Relaxed structures: Fm-3m Co2FeAl(110) on Fm-3m NaCl(100)

2 cells of Co2FeAl(110) on 3 of NaCl(100), with [1-10] along [011]; the film is strained by +4.3% and −1.6% in the plane and −1.5% along its normal. The learned potential PET-MAD placed the film on the substrate, for up to three pairs of terminations. DFT then relaxed up to 6 Å on each side of the interface, with the rest of the substrate held and the rest of the film rigid, and the same atoms of each slab alone.

The interface (12 Al, 21 Cl, 24 Co, 12 Fe and 21 Na atoms), relaxed in r2SCAN+rVV10:
90
Lattice="3.9255 0 0 0 11.7764 0 0 0 43.2" pbc="T T F"
Cl 1.966 1.96 6.841
Cl 1.966 5.886 6.841
Cl 1.966 9.811 6.841
Na 0.003 -0.001 6.947
Na 0.003 3.925 6.947
Na 0.003 7.85 6.947
Cl 0.003 -0.001 9.686
Na 1.974 1.968 9.655
Cl 0.003 3.925 9.686
Na 1.974 5.893 9.655
Cl 0.003 7.85 9.686
Na 1.974 9.819 9.655
Na 0 0 12.454
Cl 1.963 1.963 12.454
Na 0 3.925 12.454
Cl 1.963 5.888 12.454
Na 0 7.851 12.454
Cl 1.963 9.814 12.454
Cl 0 0 15.229
Na 1.963 1.963 15.229
Cl 0 3.925 15.229
Na 1.963 5.888 15.229
Cl 0 7.851 15.229
Na 1.963 9.814 15.229
Na 0 0 18.005
Cl 1.963 1.963 18.005
Na 0 3.925 18.005
Cl 1.963 5.888 18.005
Na 0 7.851 18.005
Cl 1.963 9.814 18.005
Na 1.972 5.889 20.745
Cl 0.009 7.845 20.734
Na 1.972 9.804 20.736
Cl 0.009 0.032 20.802
Na 1.972 1.955 20.814
Cl 0.009 3.882 20.813
Cl 1.979 5.897 23.424
Cl 1.979 9.79 23.408
Na 0.017 7.843 23.547
Na 0.02 3.993 23.599
Na 0.02 11.683 23.587
Cl 1.983 1.934 23.82
Fe 2.001 1.814 26.52
Al 2.001 10.651 26.541
Co 0.038 0.334 26.647
Co 0.038 3.293 26.638
Al 2.001 4.757 26.556
Co 0.038 6.247 26.58
Co 0.038 9.161 26.587
Fe 2.002 7.706 26.675
Co 2.001 0.354 28.526
Co 2.001 3.277 28.526
Fe 0.038 4.759 28.535
Co 2.001 6.229 28.547
Co 2.001 9.179 28.548
Fe 0.038 10.649 28.535
Al 0.038 1.816 28.562
Al 0.038 7.703 28.565
Co 0.038 0.342 30.511
Fe 2.001 1.815 30.509
Co 0.038 3.289 30.51
Al 2.001 4.752 30.513
Co 0.038 6.229 30.513
Fe 2.001 7.704 30.521
Co 0.038 9.179 30.513
Al 2.001 10.656 30.513
Co 2.001 0.343 32.476
Al 0.038 1.815 32.476
Co 2.001 3.287 32.476
Fe 0.038 4.759 32.476
Co 2.001 6.232 32.476
Al 0.038 7.704 32.476
Co 2.001 9.175 32.476
Fe 0.038 10.648 32.476
Co 0.038 0.343 34.441
Fe 2.001 1.815 34.441
Co 0.038 3.287 34.441
Al 2.001 4.759 34.441
Co 0.038 6.232 34.441
Fe 2.001 7.704 34.441
Co 0.038 9.175 34.441
Al 2.001 10.648 34.441
Co 2.001 0.343 36.407
Al 0.038 1.815 36.407
Co 2.001 3.287 36.407
Fe 0.038 4.759 36.407
Co 2.001 6.232 36.407
Al 0.038 7.704 36.407
Co 2.001 9.175 36.407
Fe 0.038 10.648 36.407

The strained slab of Fm-3m Co2FeAl(110) alone (12 Al, 24 Co and 12 Fe atoms), relaxed in r2SCAN+rVV10:
48
Lattice="3.9255 0 0 0 11.7764 0 0 0 23.04" pbc="T T F"
Co 0.04 0.353 6.605
Co 0.04 3.271 6.604
Al 2.003 4.756 6.555
Co 0.04 6.241 6.605
Co 0.04 9.159 6.604
Al 2.003 10.644 6.555
Fe 2.003 1.812 6.682
Fe 2.003 7.7 6.682
Fe 0.04 4.756 8.541
Fe 0.04 10.644 8.541
Co 2.003 0.337 8.563
Al 0.04 1.812 8.587
Co 2.003 3.286 8.562
Co 2.003 6.225 8.563
Al 0.04 7.7 8.587
Co 2.003 9.174 8.563
Co 0.04 0.336 10.537
Fe 2.003 1.812 10.541
Co 0.04 3.288 10.537
Al 2.003 4.756 10.54
Co 0.04 6.224 10.537
Fe 2.003 7.7 10.541
Co 0.04 9.176 10.537
Al 2.003 10.644 10.54
Co 2.003 0.34 12.503
Al 0.04 1.812 12.503
Co 2.003 3.284 12.503
Fe 0.04 4.756 12.503
Co 2.003 6.228 12.503
Al 0.04 7.7 12.503
Co 2.003 9.172 12.503
Fe 0.04 10.644 12.503
Co 0.04 0.34 14.469
Fe 2.003 1.812 14.469
Co 0.04 3.284 14.469
Al 2.003 4.756 14.469
Co 0.04 6.228 14.469
Fe 2.003 7.7 14.469
Co 0.04 9.172 14.469
Al 2.003 10.644 14.469
Co 2.003 0.34 16.434
Al 0.04 1.812 16.434
Co 2.003 3.284 16.434
Fe 0.04 4.756 16.434
Co 2.003 6.228 16.434
Al 0.04 7.7 16.434
Co 2.003 9.172 16.434
Fe 0.04 10.644 16.434
